Relaxed structures from a DFT study of interstitial C at the asymmetric 61.9° grain boundary (1 -5 5)/(-7 -1 1) (Σ17) in bcc Mo

They can include metastable forms and reference structures, such as a clean host or a free molecule. Learned potentials proposed many of the starting structures, and made any amorphous part.

The clean boundary (Mo274), relaxed in r2SCAN:
274
Lattice="8.9117 0 0 2.2279 15.9106 0 4.4408 -2.7422 30.7033" pbc="T T T"
Mo 3.342 7.955 0
Mo 7.798 7.955 0
Mo 5.569 9.515 0.229
Mo 10.025 9.515 0.229
Mo 3.342 11.073 0.457
Mo 7.798 11.073 0.457
Mo 5.57 12.631 0.69
Mo 10.026 12.631 0.69
Mo 3.341 14.19 0.901
Mo 7.796 14.19 0.901
Mo 5.569 15.752 1.098
Mo 10.025 15.752 1.098
Mo 1.115 1.412 1.298
Mo 5.57 1.412 1.298
Mo 3.342 2.979 1.516
Mo 7.798 2.979 1.516
Mo 1.113 4.54 1.755
Mo 5.569 4.54 1.755
Mo 3.342 6.088 1.988
Mo 7.798 6.088 1.988
Mo 5.569 7.643 2.218
Mo 10.025 7.643 2.218
Mo 3.342 9.204 2.428
Mo 7.797 9.204 2.428
Mo 5.57 10.762 2.668
Mo 10.026 10.762 2.668
Mo 3.341 12.318 2.907
Mo 7.797 12.318 2.907
Mo 5.569 13.871 3.114
Mo 10.025 13.871 3.114
Mo 3.342 15.436 3.295
Mo 7.798 15.436 3.295
Mo 3.342 1.104 3.477
Mo 7.798 1.104 3.477
Mo 1.113 2.68 3.7
Mo 5.569 2.68 3.7
Mo 3.341 4.242 3.968
Mo 7.797 4.242 3.968
Mo 5.57 5.782 4.247
Mo 10.026 5.782 4.247
Mo 3.341 7.306 4.41
Mo 7.797 7.306 4.41
Mo 5.569 8.884 4.615
Mo 10.025 8.884 4.615
Mo 3.341 10.473 4.85
Mo 7.797 10.473 4.85
Mo 5.57 12.019 5.149
Mo 10.026 12.019 5.149
Mo 3.342 13.571 5.367
Mo 7.798 13.571 5.367
Mo 5.569 15.132 5.492
Mo 10.025 15.132 5.492
Mo 1.114 0.795 5.617
Mo 5.57 0.795 5.618
Mo 3.341 2.396 5.845
Mo 7.797 2.396 5.845
Mo 5.568 3.96 6.173
Mo 10.024 3.96 6.173
Mo 3.341 5.47 6.561
Mo 7.797 5.47 6.561
Mo 3.34 8.462 6.613
Mo 7.796 8.462 6.614
Mo 5.568 6.967 6.888
Mo 10.024 6.967 6.888
Mo 5.568 10.058 7.033
Mo 10.024 10.058 7.033
Mo 3.341 11.683 7.385
Mo 7.797 11.683 7.385
Mo 5.568 13.343 7.637
Mo 10.024 13.343 7.637
Mo 3.342 0.598 7.75
Mo 3.342 14.959 7.73
Mo 7.798 14.959 7.73
Mo 7.798 0.598 7.75
Mo 5.568 2.031 7.905
Mo 10.024 2.031 7.905
Mo 3.34 3.488 8.382
Mo 7.796 3.488 8.382
Mo 5.569 4.971 8.844
Mo 10.025 4.971 8.844
Mo 3.34 9.213 8.885
Mo 7.796 9.213 8.885
Mo 5.568 11.249 9.31
Mo 10.023 11.248 9.31
Mo 3.339 6.549 9.455
Mo 7.795 6.55 9.455
Mo 7.795 13.29 9.664
Mo 12.251 13.29 9.664
Mo 3.337 -0.486 9.978
Mo 7.793 -0.486 9.978
Mo 5.567 8.698 10.19
Mo 10.023 8.698 10.19
Mo 5.563 2.003 10.379
Mo 10.019 2.004 10.379
Mo 3.338 4.197 10.83
Mo 7.793 4.197 10.83
Mo 3.339 10.926 10.761
Mo 7.794 10.926 10.761
Mo 5.566 13.099 11.145
Mo 10.022 13.099 11.145
Mo 5.565 6.302 11.235
Mo 10.02 6.302 11.235
Mo 5.566 -0.6 11.446
Mo 10.022 -0.6 11.446
Mo 3.338 1.607 11.812
Mo 7.794 1.607 11.812
Mo 3.337 8.418 11.772
Mo 7.792 8.418 11.772
Mo 5.565 3.817 12.284
Mo 10.021 3.817 12.284
Mo 5.565 10.596 12.277
Mo 10.021 10.596 12.277
Mo 7.792 12.804 12.708
Mo 12.248 12.804 12.708
Mo 3.336 5.984 12.751
Mo 7.791 5.984 12.751
Mo 3.336 -0.895 13.05
Mo 7.791 -0.895 13.05
Mo 5.563 8.13 13.274
Mo 10.019 8.13 13.274
Mo 5.563 1.282 13.405
Mo 10.019 1.282 13.405
Mo 3.335 3.466 13.848
Mo 7.791 3.466 13.848
Mo 7.791 10.301 13.785
Mo 12.247 10.301 13.785
Mo 5.563 12.499 14.208
Mo 10.019 12.499 14.208
Mo 5.564 5.65 14.337
Mo 10.019 5.65 14.337
Mo 5.563 -1.203 14.555
Mo 10.019 -1.203 14.555
Mo 3.334 0.987 14.92
Mo 7.79 0.987 14.92
Mo 7.791 7.822 14.85
Mo 12.247 7.822 14.85
Mo 5.563 9.997 15.338
Mo 10.019 9.997 15.338
Mo 5.562 3.172 15.365
Mo 10.018 3.172 15.365
Mo 7.79 12.182 15.783
Mo 12.246 12.182 15.783
Mo 3.333 5.346 15.853
Mo 7.789 5.346 15.853
Mo 5.562 14.372 16.148
Mo 10.018 14.372 16.148
Mo 5.561 7.518 16.366
Mo 10.017 7.518 16.366
Mo 5.562 0.669 16.496
Mo 10.017 0.669 16.496
Mo 3.333 2.868 16.918
Mo 7.789 2.868 16.918
Mo 7.79 9.703 16.856
Mo 12.245 9.703 16.855
Mo 5.562 11.887 17.299
Mo 10.018 11.887 17.299
Mo 5.561 5.038 17.429
Mo 10.017 5.038 17.429
Mo 7.789 14.063 17.653
Mo 12.245 14.063 17.653
Mo 3.332 0.365 17.995
Mo 7.788 0.365 17.995
Mo 7.789 7.185 17.952
Mo 12.245 7.185 17.952
Mo 5.559 2.573 18.426
Mo 10.015 2.573 18.426
Mo 5.56 9.351 18.42
Mo 10.016 9.351 18.42
Mo 7.788 4.75 18.932
Mo 12.244 4.75 18.932
Mo 7.787 11.561 18.891
Mo 12.243 11.561 18.891
Mo 5.558 13.769 19.258
Mo 10.014 13.769 19.257
Mo 5.56 6.867 19.468
Mo 10.016 6.867 19.468
Mo 5.558 0.07 19.558
Mo 10.014 0.07 19.558
Mo 7.786 2.242 19.942
Mo 12.242 2.242 19.942
Mo 7.787 8.971 19.873
Mo 12.243 8.971 19.873
Mo 5.562 11.164 20.325
Mo 10.018 11.165 20.325
Mo 5.557 4.47 20.514
Mo 10.013 4.47 20.514
Mo 7.787 13.654 20.726
Mo 12.243 13.654 20.726
Mo 3.33 -0.121 21.04
Mo 7.785 -0.121 21.04
Mo 7.785 6.619 21.249
Mo 12.241 6.619 21.249
Mo 5.557 1.92 21.394
Mo 10.013 1.92 21.394
Mo 7.785 3.955 21.819
Mo 12.24 3.955 21.819
Mo 5.556 8.198 21.859
Mo 10.012 8.197 21.859
Mo 7.784 9.68 22.321
Mo 12.24 9.68 22.321
Mo 5.557 11.138 22.798
Mo 10.013 11.137 22.799
Mo 7.782 -1.791 22.973
Mo 12.238 -1.79 22.974
Mo 7.782 12.57 22.953
Mo 12.238 12.57 22.953
Mo 5.557 -0.174 23.066
Mo 10.013 -0.174 23.066
Mo 7.784 1.485 23.318
Mo 12.24 1.485 23.318
Mo 5.557 3.11 23.67
Mo 10.012 3.11 23.67
Mo 5.556 6.202 23.815
Mo 10.012 6.202 23.815
Mo 7.784 4.706 24.09
Mo 12.24 4.706 24.09
Mo 7.784 7.699 24.143
Mo 12.24 7.699 24.143
Mo 5.556 9.208 24.531
Mo 10.012 9.208 24.531
Mo 7.784 10.772 24.858
Mo 12.239 10.772 24.858
Mo 10.011 12.373 25.086
Mo 14.467 12.373 25.086
Mo 5.555 -1.964 25.211
Mo 10.011 -1.964 25.211
Mo 7.783 -0.403 25.336
Mo 12.239 -0.403 25.336
Mo 5.555 1.149 25.554
Mo 10.01 1.149 25.554
Mo 7.783 2.695 25.853
Mo 12.239 2.695 25.853
Mo 5.556 4.284 26.088
Mo 10.012 4.284 26.088
Mo 7.783 5.862 26.293
Mo 12.239 5.862 26.293
Mo 5.555 7.386 26.457
Mo 10.011 7.386 26.457
Mo 7.783 8.926 26.736
Mo 12.239 8.926 26.736
Mo 10.011 10.488 27.004
Mo 14.467 10.488 27.004
Mo 7.782 12.064 27.226
Mo 12.238 12.064 27.226
Mo 7.783 -2.267 27.408
Mo 12.239 -2.267 27.408
Mo 5.555 -0.702 27.59
Mo 10.011 -0.702 27.59
Mo 7.783 0.851 27.797
Mo 12.239 0.851 27.797
Mo 5.555 2.406 28.036
Mo 10.01 2.406 28.036
Mo 7.783 3.964 28.275
Mo 12.239 3.964 28.275
Mo 5.555 5.526 28.486
Mo 10.011 5.526 28.486
Mo 7.783 7.08 28.716
Mo 12.239 7.08 28.716
Mo 10.011 8.628 28.948
Mo 14.467 8.628 28.948
Mo 7.783 10.189 29.187
Mo 12.238 10.189 29.187
Mo 10.01 11.756 29.405
Mo 14.466 11.756 29.405
Mo 5.555 -2.583 29.605
Mo 10.011 -2.583 29.605
Mo 7.784 -1.022 29.802
Mo 12.24 -1.022 29.802
Mo 5.555 0.537 30.013
Mo 10.011 0.537 30.013
Mo 7.782 2.095 30.246
Mo 12.238 2.096 30.246
Mo 5.555 3.654 30.474
Mo 10.011 3.654 30.474

The boundary with its guests taken out again (Mo274), relaxed in r2SCAN:
274
Lattice="8.9117 0 -0.0001 2.2279 15.9106 0.0034 4.4411 -2.7655 30.7037" pbc="T T T"
Mo 3.342 7.955 0
Mo 7.798 7.962 0.001
Mo 5.569 9.515 0.229
Mo 10.025 9.515 0.229
Mo 3.342 11.073 0.457
Mo 7.798 11.073 0.457
Mo 5.57 12.631 0.691
Mo 10.026 12.631 0.691
Mo 3.341 14.191 0.901
Mo 7.796 14.191 0.901
Mo 5.569 15.752 1.099
Mo 10.025 15.752 1.099
Mo 1.115 1.412 1.298
Mo 5.57 1.412 1.298
Mo 3.342 2.979 1.516
Mo 7.798 2.979 1.516
Mo 1.113 4.54 1.755
Mo 5.569 4.54 1.755
Mo 3.342 6.089 1.988
Mo 7.798 6.089 1.988
Mo 5.569 7.643 2.217
Mo 10.025 7.643 2.217
Mo 3.342 9.205 2.428
Mo 7.798 9.205 2.428
Mo 5.57 10.763 2.668
Mo 10.026 10.763 2.668
Mo 3.341 12.319 2.907
Mo 7.797 12.319 2.907
Mo 5.569 13.872 3.114
Mo 10.025 13.872 3.114
Mo 3.342 15.436 3.296
Mo 7.797 15.436 3.297
Mo 3.342 1.105 3.478
Mo 7.798 1.105 3.478
Mo 1.114 2.681 3.7
Mo 5.569 2.681 3.7
Mo 3.341 4.243 3.967
Mo 7.797 4.243 3.967
Mo 5.57 5.783 4.246
Mo 10.026 5.783 4.246
Mo 3.341 7.307 4.41
Mo 7.797 7.307 4.41
Mo 5.569 8.885 4.614
Mo 10.025 8.885 4.615
Mo 3.341 10.474 4.85
Mo 7.797 10.474 4.85
Mo 5.57 12.02 5.149
Mo 10.026 12.02 5.149
Mo 3.342 13.572 5.369
Mo 7.798 13.572 5.369
Mo 5.569 15.133 5.496
Mo 10.025 15.133 5.496
Mo 1.114 0.795 5.618
Mo 5.569 0.795 5.618
Mo 3.341 2.396 5.846
Mo 7.797 2.396 5.846
Mo 5.569 3.962 6.171
Mo 10.024 3.962 6.172
Mo 3.34 5.471 6.56
Mo 7.797 5.471 6.56
Mo 3.34 8.463 6.612
Mo 7.796 8.463 6.612
Mo 5.569 6.968 6.89
Mo 10.024 6.968 6.893
Mo 5.568 10.058 7.033
Mo 10.024 10.058 7.033
Mo 3.341 11.683 7.385
Mo 7.797 11.683 7.385
Mo 5.568 13.342 7.64
Mo 10.024 13.342 7.64
Mo 3.342 14.96 7.736
Mo 7.798 14.96 7.735
Mo 3.342 0.6 7.754
Mo 7.798 0.6 7.754
Mo 5.568 2.034 7.903
Mo 10.024 2.034 7.903
Mo 3.341 3.49 8.38
Mo 7.796 3.49 8.38
Mo 5.569 4.972 8.843
Mo 10.025 4.969 8.845
Mo 3.34 9.209 8.884
Mo 7.796 9.209 8.884
Mo 5.568 11.244 9.311
Mo 10.023 11.244 9.311
Mo 3.339 6.547 9.455
Mo 7.796 6.547 9.455
Mo 7.795 13.283 9.665
Mo 12.251 13.283 9.665
Mo 3.337 -0.495 9.979
Mo 7.794 -0.495 9.979
Mo 5.567 8.692 10.19
Mo 10.023 8.692 10.19
Mo 5.563 1.992 10.377
Mo 10.018 1.992 10.377
Mo 3.338 4.191 10.829
Mo 7.793 4.191 10.829
Mo 3.338 10.919 10.763
Mo 7.794 10.919 10.763
Mo 5.566 13.091 11.147
Mo 10.022 13.091 11.147
Mo 5.565 6.295 11.236
Mo 10.02 6.296 11.236
Mo 5.566 -0.61 11.447
Mo 10.022 -0.61 11.447
Mo 3.338 1.598 11.811
Mo 7.794 1.598 11.811
Mo 3.337 8.411 11.772
Mo 7.792 8.411 11.772
Mo 5.565 3.809 12.283
Mo 10.021 3.809 12.283
Mo 5.565 10.588 12.278
Mo 10.021 10.588 12.278
Mo 7.792 12.795 12.71
Mo 12.248 12.795 12.71
Mo 3.336 5.976 12.751
Mo 7.791 5.976 12.751
Mo 3.336 -0.904 13.051
Mo 7.791 -0.904 13.051
Mo 5.563 8.122 13.274
Mo 10.019 8.122 13.275
Mo 5.563 1.274 13.404
Mo 10.019 1.274 13.404
Mo 3.335 3.458 13.847
Mo 7.791 3.458 13.847
Mo 7.791 10.292 13.786
Mo 12.247 10.292 13.786
Mo 5.563 12.491 14.209
Mo 10.019 12.491 14.209
Mo 5.564 5.642 14.337
Mo 10.019 5.642 14.337
Mo 5.563 -1.212 14.556
Mo 10.019 -1.212 14.556
Mo 3.334 0.978 14.919
Mo 7.79 0.978 14.919
Mo 7.791 7.814 14.851
Mo 12.247 7.814 14.851
Mo 5.563 9.989 15.34
Mo 10.019 9.989 15.34
Mo 5.562 3.163 15.365
Mo 10.018 3.163 15.365
Mo 7.79 12.173 15.785
Mo 12.246 12.173 15.785
Mo 3.333 5.338 15.853
Mo 7.789 5.338 15.853
Mo 5.562 14.363 16.149
Mo 10.018 14.363 16.149
Mo 5.561 7.51 16.367
Mo 10.017 7.51 16.367
Mo 5.562 0.661 16.495
Mo 10.017 0.661 16.495
Mo 3.333 2.859 16.918
Mo 7.789 2.859 16.918
Mo 7.789 9.694 16.857
Mo 12.245 9.694 16.857
Mo 5.562 11.878 17.301
Mo 10.018 11.878 17.301
Mo 5.561 5.029 17.43
Mo 10.017 5.029 17.43
Mo 7.789 14.055 17.654
Mo 12.245 14.055 17.654
Mo 3.332 0.357 17.995
Mo 7.788 0.357 17.995
Mo 7.789 7.176 17.953
Mo 12.245 7.176 17.953
Mo 5.559 2.564 18.426
Mo 10.015 2.564 18.426
Mo 5.56 9.342 18.422
Mo 10.015 9.342 18.421
Mo 7.788 4.741 18.932
Mo 12.244 4.741 18.932
Mo 7.787 11.553 18.894
Mo 12.242 11.553 18.894
Mo 5.558 13.761 19.258
Mo 10.014 13.762 19.258
Mo 5.56 6.856 19.468
Mo 10.016 6.856 19.469
Mo 5.558 0.06 19.558
Mo 10.014 0.061 19.558
Mo 7.786 2.233 19.941
Mo 12.242 2.233 19.941
Mo 7.787 8.961 19.875
Mo 12.243 8.961 19.875
Mo 5.562 11.16 20.327
Mo 10.018 11.16 20.327
Mo 5.557 4.46 20.515
Mo 10.013 4.46 20.515
Mo 7.787 13.647 20.726
Mo 12.243 13.647 20.726
Mo 3.329 -0.131 21.039
Mo 7.786 -0.132 21.039
Mo 7.784 6.604 21.249
Mo 12.241 6.604 21.249
Mo 5.557 1.908 21.394
Mo 10.013 1.908 21.394
Mo 7.785 3.942 21.82
Mo 12.24 3.942 21.82
Mo 5.556 8.183 21.86
Mo 10.011 8.18 21.861
Mo 7.785 9.662 22.324
Mo 12.24 9.662 22.324
Mo 5.557 11.118 22.801
Mo 10.013 11.117 22.801
Mo 7.783 12.552 22.95
Mo 12.238 12.552 22.95
Mo 7.782 -1.808 22.969
Mo 12.238 -1.808 22.969
Mo 5.557 -0.19 23.064
Mo 10.013 -0.19 23.065
Mo 7.784 1.468 23.319
Mo 12.24 1.468 23.319
Mo 5.557 3.093 23.671
Mo 10.012 3.093 23.671
Mo 5.556 6.184 23.811
Mo 10.012 6.184 23.815
Mo 7.784 4.689 24.092
Mo 12.24 4.689 24.092
Mo 7.783 7.681 24.144
Mo 12.24 7.68 24.144
Mo 5.556 9.19 24.533
Mo 10.012 9.19 24.533
Mo 7.783 10.755 24.859
Mo 12.239 10.755 24.859
Mo 10.011 12.357 25.086
Mo 14.467 12.357 25.086
Mo 5.555 -1.981 25.208
Mo 10.011 -1.981 25.209
Mo 7.783 -0.42 25.336
Mo 12.239 -0.42 25.335
Mo 5.555 1.132 25.555
Mo 10.01 1.132 25.555
Mo 7.783 2.677 25.854
Mo 12.239 2.677 25.854
Mo 5.556 4.267 26.089
Mo 10.012 4.267 26.09
Mo 7.783 5.845 26.295
Mo 12.239 5.845 26.295
Mo 5.555 7.369 26.458
Mo 10.011 7.369 26.458
Mo 7.783 8.909 26.737
Mo 12.239 8.909 26.737
Mo 10.011 10.471 27.005
Mo 14.467 10.471 27.004
Mo 7.782 12.047 27.226
Mo 12.238 12.047 27.226
Mo 7.783 -2.285 27.408
Mo 12.239 -2.285 27.408
Mo 5.555 -0.72 27.59
Mo 10.011 -0.72 27.59
Mo 7.783 0.833 27.797
Mo 12.239 0.833 27.797
Mo 5.555 2.389 28.036
Mo 10.01 2.389 28.036
Mo 7.783 3.947 28.276
Mo 12.239 3.947 28.276
Mo 5.555 5.508 28.487
Mo 10.011 5.508 28.487
Mo 7.783 7.063 28.717
Mo 12.239 7.063 28.717
Mo 10.011 8.611 28.949
Mo 14.467 8.611 28.949
Mo 7.783 10.172 29.188
Mo 12.239 10.172 29.188
Mo 10.01 11.739 29.406
Mo 14.466 11.74 29.406
Mo 5.555 -2.6 29.606
Mo 10.011 -2.6 29.606
Mo 7.784 -1.039 29.803
Mo 12.24 -1.039 29.803
Mo 5.555 0.52 30.014
Mo 10.011 0.52 30.014
Mo 7.782 2.079 30.247
Mo 12.238 2.079 30.247
Mo 5.555 3.637 30.475
Mo 10.011 3.637 30.475
